Relaxed surfaces of ErWB4 (Pbam)

Miller indices refer to the conventional cell with roughly a = 6.0 Å, b = 23.2 Å, c = 3.6 Å. A slab's termination, or an adsorbate's site, needn't be the most stable one. Unless it was free, the lattice is the bulk crystal's, which may come from another functional.

A (010) slab (32 B, 8 Er and 8 W atoms), relaxed in r2SCAN:
48
Lattice="3.5993 0 0 0 5.9931 0 0 0 37.1289" pbc="T T F"
B 1.8 3.779 7.769
B 1.8 5.467 7.808
Er 0 1.456 8.164
W 0 4.51 8.782
B 1.8 3.01 9.308
B 1.8 5.929 9.552
B 1.8 1.525 10.23
B 1.8 4.414 10.453
W 0 2.954 10.827
Er 0 5.962 11.597
B 1.8 2.005 12.028
B 1.8 3.864 12.117
B 1.8 0.87 13.415
B 1.8 4.989 13.506
Er 0 2.955 13.929
W 0 5.941 14.679
B 1.8 1.414 15.111
B 1.8 4.519 15.296
B 1.8 2.925 16.052
B 1.8 0.04 16.2
W 0 1.5 16.642
Er 0 4.493 17.396
B 1.8 2.433 17.849
B 1.8 0.572 17.888
B 1.8 5.421 19.241
B 1.8 3.56 19.28
Er 0 1.5 19.733
W 0 4.493 20.487
B 1.8 5.954 20.929
B 1.8 3.068 21.076
B 1.8 1.475 21.833
B 1.8 4.579 22.018
W 0 0.052 22.45
Er 0 3.038 23.2
B 1.8 1.004 23.623
B 1.8 5.123 23.714
B 1.8 2.129 25.012
B 1.8 3.988 25.101
Er 0 0.031 25.532
W 0 3.039 26.301
B 1.8 1.579 26.675
B 1.8 4.468 26.899
B 1.8 0.064 27.577
B 1.8 2.983 27.82
W 0 1.484 28.347
Er 0 4.537 28.965
B 1.8 0.526 29.321
B 1.8 2.214 29.359

A (010) slab (32 B, 8 Er and 8 W atoms), relaxed in r2SCAN:
48
Lattice="3.5993 0 0 0 5.9931 0 0 0 37.1786" pbc="T T F"
B 1.8 0.677 7.785
B 1.8 4.978 7.831
Er 0 3.011 8.183
W 0 5.948 8.797
B 1.8 1.449 9.33
B 1.8 4.522 9.575
B 1.8 2.934 10.269
B 1.8 0.048 10.456
W 0 1.497 10.851
Er 0 4.492 11.621
B 1.8 0.581 12.117
B 1.8 2.436 12.073
B 1.8 3.567 13.502
B 1.8 5.43 13.466
Er 0 1.51 13.953
W 0 4.5 14.709
B 1.8 5.958 15.153
B 1.8 3.073 15.301
B 1.8 1.48 16.058
B 1.8 4.584 16.242
W 0 0.059 16.671
Er 0 3.04 17.422
B 1.8 1.006 17.85
B 1.8 5.131 17.937
B 1.8 2.134 19.241
B 1.8 4.003 19.328
Er 0 0.044 19.757
W 0 3.055 20.507
B 1.8 1.588 20.937
B 1.8 4.477 21.12
B 1.8 0.077 21.878
B 1.8 2.961 22.025
W 0 1.503 22.47
Er 0 4.506 23.226
B 1.8 0.571 23.677
B 1.8 2.433 23.713
B 1.8 3.578 25.061
B 1.8 5.433 25.105
Er 0 1.495 25.558
W 0 4.494 26.328
B 1.8 3.044 26.722
B 1.8 5.931 26.909
B 1.8 1.525 27.603
B 1.8 4.446 27.849
W 0 2.952 28.381
Er 0 0.015 28.996
B 1.8 1.981 29.347
B 1.8 3.674 29.394

A (120) slab (64 B, 16 Er and 16 W atoms), relaxed in r2SCAN:
96
Lattice="3.5993 0 0 0 26.1145 0 0 0 27.0656" pbc="T T F"
Er 0 24.671 7.666
B 1.8 22.771 7.765
B 1.8 21.1 8.13
B 1.8 0.442 8.518
Er 0 5.843 9.034
W 0 21.994 8.968
Er 0 18.879 9.052
B 1.8 3.912 9.183
B 1.8 16.877 9.154
B 1.8 2.09 9.252
B 1.8 23.57 9.384
B 1.8 15.214 9.498
B 1.8 25.269 9.718
W 0 0.692 9.808
B 1.8 20.672 9.809
B 1.8 7.603 9.868
W 0 3.142 10.325
W 0 16.154 10.322
Er 0 13.065 10.383
B 1.8 11.101 10.523
B 1.8 9.282 10.608
B 1.8 22.286 10.591
B 1.8 17.723 10.748
B 1.8 4.627 10.798
B 1.8 1.724 11.058
B 1.8 6.346 11.115
B 1.8 19.429 11.062
W 0 7.902 11.198
B 1.8 14.817 11.185
W 0 20.962 11.304
Er 0 24.064 11.385
B 1.8 26.105 11.365
W 0 10.37 11.646
B 1.8 3.228 11.984
B 1.8 16.447 11.956
B 1.8 11.842 12.133
B 1.8 22.136 12.327
B 1.8 8.953 12.398
B 1.8 13.572 12.438
B 1.8 7.223 12.723
W 0 15.125 12.673
Er 0 18.215 12.737
B 1.8 20.322 12.706
Er 0 5.154 12.754
Er 0 1.384 12.979
B 1.8 25.366 12.99
B 1.8 10.451 13.319
B 1.8 23.551 13.383
B 1.8 3.303 13.746
B 1.8 16.317 13.683
Er 0 12.369 14.086
B 1.8 14.503 14.075
B 1.8 6.531 14.343
Er 0 8.6 14.312
Er 0 21.653 14.328
B 1.8 19.546 14.359
W 0 24.743 14.392
B 1.8 0.181 14.627
B 1.8 4.801 14.668
B 1.8 17.732 14.738
B 1.8 1.912 14.932
B 1.8 10.526 15.081
B 1.8 23.421 15.11
W 0 3.384 15.42
B 1.8 13.763 15.701
Er 0 15.805 15.681
W 0 18.906 15.762
W 0 5.852 15.868
B 1.8 25.051 15.88
B 1.8 7.407 15.95
B 1.8 12.03 16.007
B 1.8 20.439 16.004
B 1.8 9.127 16.268
B 1.8 22.145 16.317
B 1.8 2.652 16.543
B 1.8 4.471 16.458
B 1.8 17.583 16.474
Er 0 0.689 16.683
W 0 10.611 16.741
W 0 23.715 16.743
B 1.8 6.151 17.198
W 0 13.061 17.258
B 1.8 14.6 17.348
B 1.8 19.197 17.257
B 1.8 24.655 17.567
B 1.8 16.298 17.682
B 1.8 11.664 17.813
B 1.8 9.842 17.883
B 1.8 22.991 17.912
Er 0 7.911 18.031
Er 0 20.989 18.013
W 0 17.875 18.097
B 1.8 13.311 18.548
B 1.8 18.768 18.936
B 1.8 17.097 19.301
Er 0 15.198 19.4

A (110) slab (64 B, 16 Er and 16 W atoms), relaxed in r2SCAN:
96
Lattice="3.5993 0 0 0 23.9628 0 0 0 28.0038" pbc="T T F"
B 1.8 3.783 7.915
B 1.8 2.354 8.722
B 1.8 5.29 8.78
W 0 3.7 9.029
B 1.8 11.268 9.01
B 1.8 12.966 9.048
B 1.8 17.32 8.991
B 1.8 19.017 9.004
B 1.8 7.03 9.118
Er 0 8.98 9.41
Er 0 14.947 9.406
Er 0 20.935 9.376
Er 0 0.757 9.949
W 0 6.068 10.048
W 0 12.01 10.016
W 0 18.004 9.993
B 1.8 2.794 10.457
B 1.8 4.547 10.503
B 1.8 16.528 10.534
B 1.8 22.626 10.502
B 1.8 10.521 10.575
B 1.8 7.411 10.84
B 1.8 13.447 10.791
B 1.8 19.454 10.756
B 1.8 21.06 11.434
B 1.8 9.032 11.523
B 1.8 15.041 11.471
B 1.8 5.78 11.709
B 1.8 11.944 11.684
B 1.8 17.935 11.653
B 1.8 23.919 11.711
B 1.8 1.733 11.84
W 0 22.435 12.029
W 0 10.493 12.088
W 0 16.48 12.053
Er 0 3.747 12.233
Er 0 7.5 12.845
Er 0 13.487 12.844
Er 0 19.458 12.83
W 0 0.758 13.035
B 1.8 9.584 13.319
B 1.8 11.432 13.338
B 1.8 15.543 13.28
B 1.8 17.393 13.313
B 1.8 21.451 13.264
B 1.8 23.228 13.344
B 1.8 5.447 13.438
B 1.8 2.162 13.644
B 1.8 3.834 14.36
B 1.8 0.548 14.566
B 1.8 6.731 14.66
B 1.8 8.507 14.739
B 1.8 12.565 14.69
B 1.8 14.416 14.723
B 1.8 18.526 14.666
B 1.8 20.374 14.684
W 0 5.238 14.969
Er 0 10.5 15.173
Er 0 16.471 15.16
Er 0 22.458 15.158
Er 0 2.248 15.77
W 0 19.465 15.916
W 0 7.523 15.975
W 0 13.479 15.951
B 1.8 4.262 16.164
B 1.8 0.215 16.294
B 1.8 6.04 16.293
B 1.8 18.014 16.32
B 1.8 12.024 16.35
B 1.8 14.918 16.532
B 1.8 20.926 16.48
B 1.8 8.899 16.569
B 1.8 10.504 17.247
B 1.8 16.512 17.213
B 1.8 22.547 17.164
B 1.8 19.438 17.429
B 1.8 1.448 17.501
B 1.8 3.201 17.547
B 1.8 7.333 17.502
B 1.8 13.43 17.47
W 0 11.955 18.011
W 0 17.948 17.987
W 0 23.89 17.956
Er 0 5.238 18.055
Er 0 9.023 18.628
Er 0 15.011 18.598
Er 0 20.979 18.594
B 1.8 22.928 18.886
W 0 2.295 18.974
B 1.8 10.941 19
B 1.8 12.638 19.013
B 1.8 16.992 18.956
B 1.8 18.691 18.994
B 1.8 0.705 19.224
B 1.8 3.641 19.282
B 1.8 2.213 20.089

A (100) slab (64 B, 16 Er and 16 W atoms), relaxed in r2SCAN:
96
Lattice="3.5993 0 0 0 23.2012 0 0 0 30.1201" pbc="T T F"
B 1.8 2.26 7.869
B 1.8 0.656 8.283
W 0 1.931 8.93
B 1.8 3.518 9.079
Er 0 22.104 9.092
B 1.8 19.665 9.304
B 1.8 18.028 9.734
B 1.8 5.127 9.836
B 1.8 0.703 10.076
W 0 19.275 10.438
W 0 3.971 10.492
B 1.8 2.384 10.555
Er 0 6.959 10.609
Er 0 16.285 10.566
B 1.8 20.837 10.589
B 1.8 9.203 10.758
B 1.8 22.52 11.129
B 1.8 10.805 11.261
B 1.8 18.061 11.542
B 1.8 5.073 11.6
W 0 9.737 11.946
Er 0 1.165 12.031
B 1.8 3.276 12.033
B 1.8 19.755 12.029
W 0 21.265 12.046
B 1.8 8.136 12.13
Er 0 12.786 12.097
B 1.8 14.915 12.092
B 1.8 16.675 12.599
B 1.8 6.467 12.672
B 1.8 22.486 12.995
B 1.8 10.936 13.057
W 0 15.496 13.519
Er 0 18.581 13.549
B 1.8 20.698 13.496
B 1.8 2.521 13.622
Er 0 4.659 13.564
W 0 7.752 13.586
B 1.8 9.248 13.552
B 1.8 13.982 13.586
B 1.8 0.73 14.111
B 1.8 12.297 14.144
B 1.8 6.556 14.547
B 1.8 16.758 14.469
B 1.8 8.342 15.028
B 1.8 15.06 14.993
W 0 1.931 15.054
B 1.8 3.46 15.127
Er 0 10.441 15.069
W 0 13.532 15.066
B 1.8 19.943 15.092
Er 0 22.042 15.051
B 1.8 18.156 15.573
B 1.8 5.157 15.651
B 1.8 0.697 15.977
B 1.8 12.331 16.009
B 1.8 2.381 16.534
B 1.8 14.122 16.498
W 0 19.352 16.535
W 0 3.895 16.601
Er 0 6.98 16.572
B 1.8 9.098 16.625
Er 0 16.259 16.556
B 1.8 20.848 16.568
B 1.8 10.885 17.125
B 1.8 22.536 17.063
B 1.8 18.067 17.448
B 1.8 5.074 17.521
Er 0 1.185 18.023
B 1.8 3.314 18.028
B 1.8 19.736 17.99
B 1.8 8.155 18.091
W 0 9.664 18.074
Er 0 12.765 18.089
B 1.8 14.876 18.087
W 0 21.338 18.174
B 1.8 16.673 18.521
B 1.8 6.46 18.579
B 1.8 22.405 18.859
B 1.8 10.919 18.991
B 1.8 20.804 19.362
B 1.8 9.237 19.531
Er 0 18.56 19.511
Er 0 4.685 19.554
B 1.8 13.984 19.565
W 0 15.572 19.628
W 0 7.674 19.682
B 1.8 12.304 20.044
B 1.8 16.727 20.284
B 1.8 6.427 20.386
B 1.8 8.065 20.816
Er 0 10.504 21.028
B 1.8 15.118 21.042
W 0 13.532 21.19
B 1.8 12.256 21.837
B 1.8 13.861 22.251

A (130) slab (96 B, 24 Er and 24 W atoms), relaxed in r2SCAN with the first 79 atoms held:
144
Lattice="3.5993 0 0 0 29.3522 0 0 0 30.9536" pbc="T T F"
W 0 21.417 11.927
B 1.8 22.969 11.899
W 0 26.29 11.946
B 1.8 24.738 11.974
Er 0 3.656 12.377
Er 0 11.021 12.408
Er 0 18.378 12.436
B 1.8 27.631 12.71
B 1.8 1.56 12.782
B 1.8 5.69 12.774
B 1.8 8.993 12.803
B 1.8 13.042 12.823
B 1.8 16.387 12.835
B 1.8 20.259 12.935
B 1.8 7.334 13.417
B 1.8 14.712 13.442
B 1.8 21.96 13.352
B 1.8 25.911 13.42
B 1.8 29.206 13.506
Er 0 23.85 13.839
B 1.8 2.773 14.205
B 1.8 4.563 14.246
W 0 1.21 14.254
W 0 6.076 14.274
W 0 8.578 14.299
B 1.8 10.101 14.299
B 1.8 11.925 14.311
W 0 13.447 14.312
W 0 15.95 14.337
B 1.8 17.463 14.365
B 1.8 19.253 14.405
W 0 20.816 14.357
Er 0 27.528 14.771
B 1.8 22.172 15.105
B 1.8 7.314 15.169
B 1.8 14.692 15.194
B 1.8 25.467 15.19
B 1.8 0.066 15.258
B 1.8 1.767 15.676
B 1.8 5.638 15.776
B 1.8 8.984 15.788
B 1.8 13.033 15.808
B 1.8 16.336 15.836
B 1.8 20.466 15.829
B 1.8 23.747 15.9
Er 0 3.648 16.175
Er 0 11.005 16.203
Er 0 18.369 16.233
B 1.8 26.64 16.636
W 0 0.609 16.683
W 0 25.088 16.664
B 1.8 28.409 16.712
Er 0 7.327 17.114
Er 0 14.692 17.145
Er 0 22.049 17.173
B 1.8 1.95 17.447
B 1.8 5.231 17.519
B 1.8 9.361 17.511
B 1.8 12.664 17.54
B 1.8 16.713 17.56
B 1.8 20.058 17.572
B 1.8 23.93 17.672
B 1.8 25.631 18.09
B 1.8 0.23 18.158
B 1.8 3.525 18.243
B 1.8 11.005 18.154
B 1.8 18.383 18.179
Er 0 27.521 18.576
B 1.8 6.444 18.942
W 0 4.881 18.991
B 1.8 8.234 18.983
W 0 9.747 19.011
W 0 12.249 19.036
B 1.8 13.772 19.036
B 1.8 15.596 19.048
W 0 17.118 19.049
W 0 19.621 19.074
B 1.8 21.134 19.102
W 0 24.487 19.094
Er 0 7.377 7.723
Er 0 29.254 7.678
B 1.8 27.407 8.124
B 1.8 1.937 8.162
B 1.8 5.477 8.195
B 1.8 9.26 8.206
B 1.8 12.767 8.423
B 1.8 3.69 8.582
B 1.8 11.038 8.624
B 1.8 25.824 8.79
W 0 2.412 9.376
W 0 4.922 9.447
W 0 26.866 9.448
W 0 9.814 9.463
W 0 12.357 9.461
B 1.8 0.881 9.576
B 1.8 6.48 9.643
W 0 17.221 9.63
B 1.8 28.497 9.562
B 1.8 8.243 9.654
B 1.8 13.896 9.693
B 1.8 15.665 9.778
Er 0 23.822 10.113
B 1.8 3.653 10.427
B 1.8 18.434 10.433
B 1.8 11.045 10.467
B 1.8 25.726 10.519
B 1.8 21.77 10.628
B 1.8 2 11.043
B 1.8 27.457 10.983
B 1.8 5.298 11.064
B 1.8 9.398 11.089
B 1.8 12.678 11.11
B 1.8 16.81 11.133
B 1.8 20.065 11.134
Er 0 29.346 11.433
Er 0 7.348 11.466
Er 0 14.736 11.471
B 1.8 22.92 19.13
Er 0 1.796 19.524
B 1.8 25.822 19.849
B 1.8 29.114 19.903
B 1.8 3.712 19.957
B 1.8 10.997 19.957
B 1.8 18.371 19.999
B 1.8 5.455 20.412
B 1.8 9.267 20.362
B 1.8 12.732 20.401
B 1.8 16.633 20.409
B 1.8 20.086 20.463
B 1.8 24.099 20.548
B 1.8 27.406 20.623
Er 0 7.354 20.831
Er 0 14.67 20.86
Er 0 22.019 20.895
B 1.8 0.926 21.343
B 1.8 2.669 21.365
W 0 4.307 21.495
W 0 28.701 21.589
Er 0 25.748 21.813
B 1.8 5.334 22.147
B 1.8 27.601 22.389
B 1.8 3.763 22.803
B 1.8 29.252 22.793
Er 0 1.868 23.22
